Relaxed crystal structures

InWO2 (R-3m), relaxed in r2SCAN:
{"group": "R-3m", "cell": {"a": 2.858, "c": 22.204}, "sites": [["In", "3a", 0, 0, 0], ["W", "3b", 0, 0, 0.5], ["O", "6c", 0, 0, 0.1067]]}

ScNbO2 (P21/m), relaxed in r2SCAN:
{"group": "P2_1/m", "cell": {"a": 5.77, "b": 3.223, "c": 6.141, "beta": 106.78}, "sites": [["Sc", "2e", 0.243, 0.25, 0.4668], ["Nb", "2e", 0.8235, 0.25, 0.0098], ["O", "2e", 0.6082, 0.25, 0.6827], ["O", "2e", 0.8439, 0.25, 0.344]]}
